Relaxed structures: AuMn on amorphous HfO2

The learned potential PET-MAD made the oxide and the electrode by melting and quenching. DFT then relaxed the atoms toward forces of 0.1 eV/Å.

A periodic stack of oxide and electrode (Au42Hf42Mn42O84), relaxed in r2SCAN:
210
Lattice="10.5 0 0 0 10.5 0 0 0 26.9206" pbc="T T T"
Hf 6.353 4.226 0.081
Hf 1.35 1.741 0.235
Hf 2.56 5.025 0.252
O 8.123 5.558 0.586
Hf 0.149 8.906 0.66
Hf 8.069 1.442 0.772
O 9.964 2.258 0.886
O 6.151 2.373 1.025
O 0.35 5.165 1.116
O 1.535 10.4 1.144
O 9.287 10.22 1.349
O 1.726 7.979 1.611
O 7.098 7.628 1.771
O 4.27 9.735 1.884
O 6.927 10.482 1.873
O 1.739 2.765 1.986
O 5.903 4.968 1.968
O 2.715 5.688 2.075
O 9.823 7.725 2.129
O 8.099 3.448 2.274
Hf 10.158 3.522 2.556
Hf 7.685 5.791 2.652
Hf 1.007 6.413 2.833
Hf 8.304 9.021 2.768
Hf 2.507 9.429 2.831
O 4.347 1.717 2.965
Hf 5.894 3.198 2.968
Hf 5.551 0.1 3.326
O 9.584 5.347 3.413
O 1.787 0.597 3.748
Hf 2.645 2.593 3.737
O 1.349 4.307 3.937
O 9.726 2.253 4.044
O 6.744 1.728 4.088
O 8.035 7.192 4.162
O 1.65 8.062 4.156
O 4.308 3.797 4.269
O 6.902 9.472 4.332
O 9.507 9.809 4.284
O 7.023 4.565 4.426
O 4.132 9.499 4.433
Hf 0.242 0.775 5.062
O 5.324 6.637 5.345
Hf 8.013 2.732 5.385
Hf 8.975 6.091 5.52
O 0.493 6.207 5.475
O 1.617 2.378 5.585
Hf 5.145 4.731 5.826
Hf 4.818 8.378 5.948
O 9.492 4.084 5.968
Hf 1.155 4.299 6.002
Hf 8.135 9.538 5.952
Hf 1.094 8.121 6.141
O 8.723 0.977 6.217
O 6.38 3.202 6.444
O 3.073 4.917 6.448
O 9.364 7.978 6.362
O 0.867 10.018 6.442
O 3.018 7.843 6.762
O 6.396 9.161 6.854
Mn 3.187 6.245 7.857
Au 8.226 5.582 8.293
Au 5.687 2.668 8.468
Au 5.546 5.519 8.543
Au 0.074 7.142 8.679
Au 0.419 4.425 8.787
Au 5.114 10.493 8.818
Au 7.943 0.795 9.014
Au 2.426 0.844 9.082
Mn 2.326 6.137 9.394
Au 4.508 7.815 9.712
Au 10.421 1.984 9.783
Au 3.432 3.819 9.78
Au 1.841 8.762 10.027
Au 7.704 3.539 10.35
Au 6.833 9.108 10.638
Au 9.527 8.742 10.666
Au 9.383 5.734 10.936
Au 5.331 1.946 10.983
Au 6.565 6.189 11.087
Mn 2.198 2.087 11.312
Au 3.945 10.03 11.337
Mn 8.516 1.066 11.456
Mn 1.163 4.131 11.514
Au 3.802 5.855 11.73
Au 0.587 0.215 11.824
Au 1.121 6.847 11.988
Mn 9.666 3.346 12.094
Mn 5.915 4.087 12.402
Mn 3.484 3.208 12.485
Mn 8.187 7.518 12.648
Mn 5.27 7.926 12.641
Mn 6.456 0.159 12.667
Mn 7.315 2.307 12.767
Mn 8.361 9.811 12.862
Mn 8.096 4.784 13.105
Mn 3.033 8.304 13.092
Mn 2.866 0.899 13.295
Mn 1.222 2.828 13.363
Mn 10.409 5.031 13.542
Mn 2.239 4.932 13.601
Mn 5.018 2.062 13.672
Au 0.485 8.905 13.829
Au 9.594 1.435 13.872
Mn 4.591 9.982 13.862
Mn 6.451 6.229 14.042
Mn 9.224 7.008 14.121
Mn 6.588 8.636 14.072
Mn 4.709 4.557 14.162
Mn 4.024 6.853 14.495
Mn 6.833 3.57 14.638
Mn 1.638 6.744 14.62
Mn 1.493 0.651 14.791
Mn 2.768 2.895 15.041
Mn 2.823 9.144 15.04
Au 6.452 0.587 15.316
Au 8.917 9.684 15.419
Mn 3.903 0.948 15.544
Mn 0.857 4.408 15.537
Au 8.746 4.933 15.663
Mn 5.085 8.226 15.677
Mn 4.96 3.081 15.821
Mn 3.204 4.955 15.857
Mn 0.612 2.399 16.002
Mn 5.708 5.555 16.01
Au 8.578 1.946 16.267
Au 7.606 7.455 16.339
Au 10.431 6.961 16.703
Au 2.717 7.289 16.932
Au 1.012 9.637 16.976
Mn 2.386 1.491 17.143
Mn 6.806 3.627 17.191
Au 3.742 9.739 17.665
Mn 7.186 5.341 17.896
Au 5.021 1.698 18.036
Au 6.473 9.736 17.957
Au 9.606 3.889 18.071
Au 1.615 5.028 18.082
Au 5.219 7.249 18.102
Au 4.431 4.511 18.174
Au 9.092 9.309 18.181
Au 0.109 1.321 18.502
Mn 2.471 2.718 18.563
Au 7.716 1.708 18.781
O 7.304 5.725 19.659
O 0.642 6.643 19.91
O 2.966 2.245 20.315
O 5.146 7.549 20.734
Hf 7.124 7.558 20.657
Hf 2.018 0.465 20.816
O 9.417 4.28 20.858
O 2.298 8.926 20.915
O 0.057 10.331 20.95
Hf 7.487 4.088 21.041
Hf 0.716 4.976 20.993
O 4.173 0.084 21.124
O 7.724 1.826 21.054
O 5.458 3.304 21.126
O 8.942 8.335 21.146
Hf 0.434 8.107 21.204
O 6.803 9.75 21.268
Hf 5.811 1.228 21.663
O 2.769 5.281 21.796
Hf 3.505 3.425 21.896
Hf 4.138 8.722 21.859
Hf 8.669 10.408 21.931
O 1.272 3.143 21.959
O 7.198 6.143 22.083
O 0.532 6.336 22.519
O 1.966 0.63 22.833
O 7.567 3.857 23.043
O 4.476 2.034 23.09
O 9.533 1.38 23.185
O 0.449 8.77 23.188
O 7 0.913 23.3
O 2.918 7.897 23.492
O 5.075 9.249 23.585
Hf 0.747 2.244 23.665
O 4.694 6.043 23.662
O 8.519 9.267 23.667
Hf 2.313 5.872 23.78
Hf 6.665 5.578 23.939
O 2.824 3.767 24.003
Hf 8.078 2.419 24.405
Hf 1.833 9.661 24.353
O 6.715 7.65 24.544
Hf 9.789 7.666 24.504
O 9.891 3.426 24.567
Hf 6.806 9.828 24.634
O 6.078 3.608 24.957
O 8.491 5.948 24.996
Hf 4.579 7.623 25
Hf 4.321 2.611 25.09
O 0.547 5.998 25.082
O 1.061 0.898 25.247
O 5.418 0.874 25.43
O 0.738 8.617 25.646
O 3.054 6.358 25.735
O 3.338 9.263 25.722
O 7.984 0.75 25.81
O 5.817 6.031 26.106
Hf 9.848 4.706 26.179
O 8.133 3.297 26.329
O 1.321 3.621 26.28
O 8.96 8.275 26.282
O 5.849 8.915 26.389
O 3.306 1.542 26.582
Hf 7.291 7.292 26.7
O 4.21 3.967 26.754
Hf 4.436 10.393 26.881

A periodic stack of oxide and electrode (Au42Hf42Mn42O84), relaxed in r2SCAN:
210
Lattice="10.5 0 0 0 10.5 0 0 0 27.2225" pbc="T T T"
O 6.351 5.314 0.046
O 9.813 0.612 0.126
O 6.979 1.266 0.057
O 1.731 6.443 0.085
Hf 2.888 2.379 0.164
O 4.049 4.15 0.225
O 8.547 3.783 0.531
O 4.462 8.888 0.515
Hf 5.381 0.189 0.671
Hf 6.591 3.206 0.692
Hf 5.967 7.326 0.719
O 10.035 5.786 0.927
O 7.042 9.323 1.021
O 9.848 8.59 1.282
O 4.029 6.698 1.403
O 1.934 8.776 1.368
O 2.09 1.046 1.49
O 4.832 2.069 1.54
Hf 0.019 3.882 1.46
O 7.745 6.76 1.581
Hf 0.327 10.377 1.742
O 2.127 3.563 1.838
Hf 0.622 7.108 1.986
O 5.851 4.429 2.212
Hf 3.893 4.82 2.224
O 10.336 2.117 2.494
Hf 3.762 8.503 2.613
Hf 8.077 8.528 2.634
O 4.743 10.359 2.638
O 7.132 2.48 2.707
O 5.806 7.886 2.824
O 8.987 10.383 2.803
O 0.457 5.093 3.086
O 2.244 7.135 3.357
Hf 2.021 1.948 3.456
Hf 5.243 1.662 3.6
O 9.692 7.498 3.562
O 1.033 0.027 3.767
Hf 8.662 1.632 3.768
O 3.641 3.35 3.757
Hf 6.947 4.467 3.914
O 4.835 5.667 3.99
O 8.821 3.693 4.3
O 6.808 0.776 4.517
O 7.513 8.672 4.608
O 3.552 1.076 4.655
O 3.954 8.468 4.685
Hf 0.205 4.414 4.926
O 0.977 2.605 4.961
O 5.844 3.357 5.046
O 7.397 6.135 4.966
Hf 5.723 7.393 5.004
O 2.136 5.193 5.368
Hf 2.519 7.183 5.397
Hf 9.143 7.339 5.486
O 9.132 0.838 5.55
Hf 4.057 4.433 5.585
O 0.805 8.147 5.608
Hf 0.3 10.128 5.663
O 9.955 5.71 6.188
Hf 7.343 10.134 6.151
O 4.328 6.341 6.286
O 9.15 9.038 6.531
O 1.763 0.245 6.715
O 5.363 0.173 6.719
Hf 3.571 1.038 6.688
O 6.274 8.384 6.731
O 3.638 2.977 6.853
Mn 5.152 9.232 8.037
Au 8.095 3.028 8.634
Au 0.806 5.579 8.721
Au 2.792 8.068 8.688
Au 0.321 2.945 8.831
Au 8.167 0.299 8.897
Au 0.416 0.244 9.126
Au 3.034 2.949 9.283
Au 5.737 1.988 9.403
Au 5.922 4.771 9.436
Au 0.084 8.053 9.389
Au 3.376 0.207 9.461
Au 7.822 8.084 9.526
Mn 5.884 9.854 9.537
Au 8.76 5.428 9.633
Au 3.22 5.568 9.837
Au 5.238 7.398 10.167
Au 9.36 2.271 11.111
Au 1.834 9.269 11.311
Au 1.555 1.607 11.372
Mn 0.48 5.196 11.406
Mn 6.94 3.538 11.547
Mn 7.063 6.026 11.568
Mn 9.129 7.263 11.62
Au 9.654 9.954 11.675
Au 6.939 0.732 11.751
Au 4.307 2.08 11.788
Mn 2.347 4.031 11.874
Mn 4.555 4.935 12.077
Au 4.856 9.413 12.077
Mn 8.956 4.73 12.258
Au 2.99 7.061 12.307
Mn 7.455 8.616 12.348
Mn 5.677 6.867 13.004
Mn 0.311 6.745 13.052
Mn 8.316 2.586 13.385
Mn 0.021 3.571 13.354
Mn 6.566 4.608 13.392
Au 2.873 0.24 13.614
Mn 0.175 1.117 13.598
Mn 6.095 2.377 13.602
Mn 8.164 6.436 13.567
Mn 1.905 5.088 13.664
Mn 0.892 8.939 13.699
Mn 2.017 2.733 13.789
Mn 4.221 3.661 13.824
Mn 8.37 0.115 13.866
Mn 9.355 8.452 14.057
Mn 4.077 5.833 14.397
Mn 6.881 8.485 14.377
Mn 6.33 0.108 14.557
Au 4.334 8.584 14.748
Mn 8.421 4.381 14.782
Mn 2.125 7.212 14.79
Mn 10.189 6.069 14.985
Mn 6.341 6.146 15.203
Mn 9.56 2.064 15.295
Mn 0.404 3.904 15.427
Mn 10.132 10.293 15.405
Au 4.443 1.59 15.543
Mn 5.965 3.883 15.467
Mn 7.335 1.968 15.55
Mn 2.9 3.855 15.65
Mn 1.86 9.341 15.659
Mn 8.204 7.196 15.875
Mn 8.147 9.498 15.935
Au 1.578 1.46 15.992
Mn 0.221 8.019 16.068
Mn 1.838 5.641 16.186
Au 4.514 5.487 17.093
Au 5.827 8.127 17.099
Au 8.651 3.618 17.283
Au 6.242 0.28 17.433
Au 2.842 7.715 17.546
Au 9.007 0.83 17.672
Au 10.159 5.967 17.671
Au 3.502 10.371 17.697
Au 6.089 3.008 17.936
Au 7.205 5.864 17.881
Au 3.364 2.719 17.96
Au 0.777 9.781 18.011
Au 0.566 2.877 18.204
Au 8.765 8.438 18.214
Au 2.214 5.189 18.661
O 10.231 6.625 20.248
O 2.714 1.387 20.31
O 7.026 5.157 20.317
O 7.572 8.378 20.752
Hf 1.244 2.6 20.878
Hf 8.298 6.604 20.88
O 5.493 0.053 21.021
O 1.791 4.49 21.153
O 9.966 2.304 21.551
Hf 4.099 1.223 21.689
O 4.548 3.315 21.691
Hf 0.927 6.3 21.817
Hf 6.167 4.512 21.973
Hf 6.852 9.622 22.116
O 8.899 10.31 22.234
O 2.995 6.481 22.252
O 9.517 6.196 22.553
O 2.965 10.098 22.595
O 7.064 6.23 22.677
O 2.268 2.367 22.784
O 7.67 3.515 22.759
O 0.986 8.148 22.848
Hf 8.801 1.699 23.014
Hf 3.039 4.334 22.978
O 6.839 0.996 23.138
O 5.245 8.424 23.213
Hf 3.134 8.185 23.34
O 1.12 5.05 23.562
O 4.919 5.039 23.625
Hf 9.956 9.233 23.636
O 7.947 8.553 23.72
O 4.424 1.395 23.85
Hf 8.793 4.918 23.877
O 0.316 0.614 24.022
Hf 2.603 0.703 24.304
O 9.612 3.121 24.415
Hf 6.542 7.406 24.446
O 2.518 6.868 24.934
Hf 6.101 1.232 25.04
O 7.279 5.486 25.044
O 8.432 0.901 25.105
O 3.032 4.096 25.107
O 2.832 9.332 25.152
O 9.825 5.68 25.491
Hf 1.338 5.297 25.589
O 9.818 8.986 25.554
Hf 4.984 4.823 25.674
O 6.287 9.858 25.715
Hf 10.291 1.761 25.753
O 6.093 3.155 25.793
O 1.761 1.43 25.966
O 4.907 6.977 25.96
O 4.269 1.118 26.437
O 7.523 7.66 26.354
Hf 8.252 9.78 26.515
Hf 2.994 7.88 26.66
O 0.785 3.51 26.803
Hf 8.383 5.838 26.999

A periodic stack of oxide and electrode (Au42Hf42Mn42O84), relaxed in r2SCAN:
210
Lattice="10.5 0 0 0 10.5 0 0 0 26.9557" pbc="T T T"
O 5.35 3.34 0.078
O 6.838 5.343 0.426
Hf 1.284 0.62 0.525
O 3.335 7.327 0.512
O 0.946 9.058 0.456
Hf 4.763 5.409 0.556
O 9.529 7.186 0.574
O 7.601 8.942 0.65
O 9.492 0.404 0.779
Hf 8.045 3.709 1.013
Hf 1.203 7.134 1.123
Hf 3.949 2.232 1.155
O 5.69 0.819 1.325
O 3.107 0.015 1.388
Hf 7.617 7.039 1.354
O 1.966 2.737 1.514
O 1.096 5.184 1.784
Hf 4.261 8.965 1.76
O 9.798 2.999 2.144
O 4.162 4.277 2.104
O 5.642 7.132 2.098
O 0.821 0.465 2.561
O 7.539 2.361 2.586
O 7.887 5.014 2.605
Hf 9.351 0.982 2.815
O 0.196 7.778 2.83
O 2.796 8.027 3
O 4.249 1.96 3.161
Hf 0.883 3.754 3.198
O 8.081 7.534 3.288
O 7.739 10.377 3.346
Hf 6.091 1.126 3.352
O 4.941 9.761 3.511
Hf 1.18 9.393 3.795
Hf 3.987 3.813 4.1
O 2.282 5.005 4.199
Hf 8.092 3.824 4.286
Hf 6.387 6.797 4.265
O 2.07 2.585 4.375
O 10.016 4.8 4.379
Hf 9.737 6.825 4.42
O 9.949 10.036 4.443
O 4.706 5.735 4.464
O 9.427 2.167 4.648
O 6.046 3.084 4.565
Hf 2.851 6.843 4.651
O 2.572 10.287 5.04
O 1.065 7.579 5.124
O 7.585 5.569 5.161
Hf 8.099 9.537 5.258
O 6.313 0.584 5.407
O 6.331 8.424 5.389
Hf 4.604 9.647 5.542
O 8.95 7.862 5.869
Hf 2.519 1.593 6.005
O 3.808 7.92 5.965
O 3.974 3.154 6.116
O 7.746 3.014 6.447
Hf 5.78 2.266 6.494
Hf 9.366 1.845 6.661
O 8.594 0.13 6.837
O 4.262 0.759 6.779
O 0.838 1.71 6.99
Au 5.798 5.473 8.363
Au 8.683 6.516 8.442
Au 2.982 6.364 8.575
Au 2.94 3.632 8.713
Au 4.436 8.65 8.657
Au 0.698 7.843 8.84
Au 8.61 3.903 9.07
Au 8.811 9.118 9.327
Au 1.051 1.631 9.397
Au 6.094 2.921 9.371
Au 0.527 5.132 9.449
Au 6.348 10.494 9.355
Au 8.766 1.306 9.781
Au 6.536 7.547 9.947
Au 3.982 1.304 9.957
Au 2.301 9.64 10.03
Au 4.303 5.072 10.698
Mn 1.835 3.642 11.104
Mn 8.693 5.764 11.132
Au 4.054 7.712 11.475
Au 10.473 9.734 11.556
Mn 8.285 3.221 11.706
Au 0.834 7.034 11.662
Mn 8.562 7.701 11.675
Mn 6.264 1.465 11.761
Mn 10.406 1.93 11.808
Mn 2.207 1.445 11.867
Mn 10.426 4.406 12.012
Mn 6.185 3.945 12.132
Mn 3.996 2.913 12.157
Mn 6.456 6.263 12.231
Au 6.463 9.254 12.166
Mn 4.472 0.63 12.545
Mn 8.478 0.92 12.479
Mn 2.421 4.955 12.659
Au 2.491 9.454 12.91
Mn 8.24 4.838 13.285
Mn 4.357 5.816 13.289
Mn 1.47 2.978 13.444
Mn 9.463 6.615 13.426
Mn 0.488 0.723 13.693
Mn 7.327 2.59 13.764
Mn 9.687 2.772 13.855
Mn 7.254 7.047 13.937
Au 8.974 9.199 13.906
Mn 5.184 2.232 13.984
Mn 6.853 0.402 14.066
Mn 2.742 1.296 14.234
Mn 0.417 5.029 14.191
Mn 3.661 3.782 14.312
Au 2.084 7.041 14.261
Mn 6.109 4.67 14.368
Au 4.681 8.112 14.421
Mn 4.753 0.091 14.841
Mn 8.783 1.121 15.037
Mn 4.175 5.729 15.532
Mn 0.804 1.747 15.632
Mn 7.995 3.582 15.637
Mn 8.168 5.69 15.578
Au 2.197 9.669 15.644
Au 10.2 7.357 15.752
Mn 2.475 3.262 15.895
Mn 10.37 3.728 15.86
Au 6.907 9.013 15.911
Mn 6.023 6.481 16.047
Mn 6.612 1.537 16.107
Mn 5.434 3.459 16.093
Mn 4.042 1.61 16.189
Au 10.027 10.021 16.621
Au 1.639 5.603 16.744
Au 8.926 2.016 17.538
Mn 8.182 7.186 17.476
Au 4.595 9.868 17.499
Au 3.758 7.223 17.664
Au 2.208 0.852 17.874
Au 9.436 5.018 17.939
Au 3.803 4.258 17.953
Au 6.665 4.856 17.968
Au 1.247 8.226 17.957
Au 0.916 3.17 18.244
Au 7.323 10.398 18.307
Au 5.508 2.058 18.413
Mn 9.114 8.411 18.436
Au 6.178 7.686 18.823
O 1.607 10.455 20.027
O 3.73 4.946 20.214
O 4.446 1.541 20.413
O 0.761 6.49 20.415
O 9.391 8.458 20.378
Hf 1.816 4.792 20.534
Hf 1.017 8.651 20.823
O 1.653 2.77 20.987
O 5.187 7.415 20.977
Hf 5.476 5.372 21.132
Hf 2.717 1.033 21.27
O 6.451 3.472 21.285
O 8.145 1.127 21.386
O 9.939 4.306 21.641
O 6.404 9.829 21.592
Hf 6.131 1.416 21.668
Hf 8.527 9.68 21.774
O 7.472 5.689 21.914
Hf 9.538 6.432 21.863
O 2.696 9.155 21.951
Hf 4.75 8.901 22.209
O 10.492 9.907 22.39
O 2.133 4.835 22.506
Hf 8.053 3.728 22.628
O 0.544 7.544 22.571
O 4.403 0.535 22.707
O 8.139 7.942 22.791
Hf 0.834 3.248 22.969
O 4.873 5.555 22.96
O 1.961 1.531 23.205
O 6.874 2.116 23.445
O 9.542 2.599 23.741
O 9.336 5.561 23.683
Hf 6.814 6.603 23.888
O 5.396 8.201 23.933
Hf 1.101 8.956 23.962
O 4.204 3.162 24.306
O 7.071 4.52 24.286
Hf 3.218 5.111 24.344
O 2.573 7.094 24.391
Hf 3.496 1.161 24.556
O 1.417 4.001 24.732
O 2.938 9.658 24.79
Hf 6.043 2.977 25.118
O 10.261 8.012 25.06
O 5.393 0.969 25.344
Hf 9.375 1.496 25.414
O 8.193 10.29 25.385
O 0.307 10.481 25.352
O 4.924 6.14 25.488
O 7.771 7.033 25.546
Hf 3.981 7.989 25.507
Hf 9.595 6.111 25.57
O 2.866 1.585 26.396
O 7.672 2.217 26.408
O 0.979 6.075 26.365
O 0.318 2.242 26.516
O 3.147 4.612 26.488
Hf 9.464 9.115 26.606
Hf 6.58 0.011 26.669
O 9.462 4.428 26.727
O 5.115 9.112 26.806
Hf 1.217 4.044 26.892

A periodic stack of oxide and electrode (Au42Hf42Mn42O84), relaxed in r2SCAN:
210
Lattice="10.5 0 0 0 10.5 0 0 0 27.2333" pbc="T T T"
Hf 8.213 4.679 0.035
Hf 8.57 9.143 0.188
Hf 5.519 6.752 0.417
O 1.718 0.075 0.584
O 4.289 0.302 0.581
O 9.853 7.621 0.764
O 1.455 5.096 0.94
O 6.836 8.46 0.853
O 1.946 7.807 1.066
O 6.883 0.857 1.201
O 4.792 3.245 1.177
O 4.345 8.391 1.323
O 6.976 5.601 1.406
O 2.398 2.811 1.59
O 9.407 4.717 1.631
O 10.312 2.08 1.66
O 9.497 9.897 1.87
O 4.109 5.907 1.961
Hf 5.689 9.869 2.172
Hf 2.651 0.851 2.269
Hf 0.633 3.852 2.38
Hf 8.531 1.289 2.493
Hf 0.025 8.211 2.641
O 7.637 3.022 2.849
Hf 3.225 7.521 2.855
Hf 4.291 4.011 2.956
O 4.371 0.533 3.071
O 1.816 9.511 3.123
Hf 7.935 4.985 3.261
O 1.35 6.761 3.411
O 9.091 6.915 3.409
O 7.295 10.33 3.477
O 2.324 4.275 3.716
O 5.006 8.561 3.683
O 5.778 5.014 3.853
O 1.886 1.549 4.007
O 9.84 3.966 4.063
O 9.491 1.099 4.363
O 4.526 2.742 4.575
O 10.068 9.012 4.636
O 3.437 7.088 4.883
Hf 1.109 10.348 4.963
O 7.718 5.715 5.239
Hf 1.841 5.767 5.221
Hf 7.874 10.463 5.349
Hf 9.105 7.193 5.437
Hf 2.611 2.798 5.619
Hf 4.516 8.906 5.573
Hf 9.79 2.737 5.718
Hf 5.482 5.507 5.823
O 2.698 9.645 5.837
O 5.836 10.498 5.779
O 7.763 1.893 5.995
O 0.997 3.961 6.048
O 3.519 4.79 6.009
O 0.344 6.669 6.117
O 0.785 1.433 6.239
Hf 5.595 2.121 6.245
O 7.905 8.634 6.212
O 5.486 7.449 6.614
O 6.031 3.961 6.795
O 3.755 1.959 6.947
Mn 6.966 7.944 7.779
Au 8.155 5.699 8.44
Au 9.399 3.261 8.583
Au 8.676 0.39 8.699
Au 0.862 1.012 8.712
Au 5.762 0.736 8.934
Au 9.407 8.106 9.023
Au 2.987 6.276 9.086
Au 0.368 5.642 9.176
Mn 6.889 8.969 9.193
Au 1.561 8.764 9.498
Au 2.305 3.523 9.65
Au 5.581 6.744 9.75
Au 4.229 9.148 9.917
Mn 7.481 2.265 10.118
Au 4.909 2.722 10.56
Au 2.678 0.984 10.689
Au 6.927 4.717 10.851
Au 10.478 2.28 11.055
Au 10.048 9.893 11.117
Mn 7.94 1.043 11.32
Mn 4.069 5.07 11.27
Mn 1.91 5.369 11.432
Au 7.871 7.521 11.4
Au 9.651 5.314 11.621
Mn 3.018 7.337 11.566
Mn 0.706 7.487 11.851
Au 6.064 9.623 11.934
Mn 2.276 9.395 12.18
Mn 5.354 6.669 12.437
Au 8.272 3.26 12.746
Au 4.026 1.088 13.026
Mn 2.566 3.514 13.063
Mn 1.385 1.028 13.171
Au 5.375 3.878 13.207
Mn 8.384 9.503 13.234
Mn 9.691 1.068 13.344
Mn 1.023 5.576 13.4
Mn 3.414 5.904 13.399
Mn 4.204 8.354 13.404
Mn 0.313 3.159 13.532
Mn 7.506 5.869 13.473
Mn 0.21 9.3 13.512
Mn 9.515 7.094 13.61
Au 6.753 1.263 13.682
Mn 1.859 7.663 13.877
Mn 6.93 8.006 13.949
Mn 9.503 4.854 14.469
Mn 2.477 9.951 14.515
Mn 5.351 9.837 14.784
Mn 3.247 4.002 14.917
Mn 8.386 10.426 15.123
Mn 2.117 1.801 15.175
Mn 9.273 2.286 15.234
Au 5.415 6.009 15.17
Mn 0.295 0.354 15.288
Mn 1.057 3.924 15.416
Mn 9.329 8.522 15.389
Au 7.171 3.864 15.456
Mn 2.457 6.126 15.536
Mn 3.763 7.994 15.549
Au 4.811 2.045 15.574
Mn 0.226 6.449 15.584
Mn 8.161 6.499 15.577
Mn 1.132 8.709 15.817
Mn 6.388 8.449 15.956
Mn 3.834 10.047 16.241
Mn 0.233 2.406 16.683
Mn 9.547 4.753 16.686
Au 6.631 0.398 16.995
Au 2.784 2.971 17.613
Au 9.394 10.426 17.605
Au 1.635 0.256 17.68
Au 4.181 5.762 17.688
Au 8.134 2.558 17.785
Au 1.385 5.323 17.843
Au 9.784 7.333 17.821
Au 7.149 5.695 17.853
Au 5.511 3.372 17.99
Au 2.025 8.004 18.082
Au 4.685 8.438 18.238
Au 7.387 8.474 18.328
Au 4.301 0.745 18.435
Au 10.407 3.309 19.028
O 10.453 7.79 20.204
O 0.946 1.226 20.707
Hf 0.808 9.507 20.719
O 4.815 0.762 20.811
O 2.831 9.671 20.837
O 3.329 3.346 20.973
O 6.811 8.719 21.112
O 8.442 5.773 21.186
Hf 2.877 1.444 21.287
O 9.865 3.428 21.304
O 4.899 6.884 21.425
Hf 4.731 9.199 21.397
O 6.125 3.918 21.494
O 9.576 10.268 21.486
Hf 3.671 5.152 21.716
O 1.83 5.802 21.745
O 7.836 1.863 21.799
Hf 10.482 6.595 21.815
Hf 6.875 6.842 21.919
Hf 5.825 2.025 22.15
Hf 8.077 3.972 22.143
Hf 10.088 1.709 22.288
O 0.922 8.358 22.538
Hf 8.011 9.663 22.579
O 8.792 7.757 22.748
O 1.804 0.482 22.919
O 6.047 10.425 22.873
O 3.934 1.837 23.07
O 3.871 8.886 23.227
O 7.11 5.444 23.513
O 1.138 2.842 23.561
O 4.245 4.874 23.576
O 9.994 5.677 23.651
O 8.843 0.519 23.845
O 9.07 3.128 23.793
O 6.672 8.09 23.822
O 6.477 2.808 23.995
Hf 1.944 9.276 24.004
Hf 2.573 1.716 24.578
Hf 8.407 6.785 24.638
Hf 5.343 9.468 24.655
Hf 0.212 4.12 24.842
Hf 5.614 4.483 24.902
Hf 8.058 1.834 25.139
O 1.012 0.372 25.244
O 3.471 10.337 25.246
O 6.335 0.545 25.63
O 8.864 8.396 25.614
O 1.739 5.23 25.691
O 1.768 8.14 25.728
O 4.162 2.785 25.78
O 6.959 5.96 26.04
O 9.591 5.686 26.121
O 4.796 8.184 26.13
O 1.612 2.738 26.177
O 9.541 3.03 26.238
O 6.934 3.227 26.502
O 4.505 5.318 26.537
O 8.976 0.546 26.645
Hf 0.325 1.283 26.936
Hf 0.881 6.671 26.942
Hf 2.958 4.047 27.105
Hf 3.103 9.164 27.058
Hf 5.52 1.781 27.174
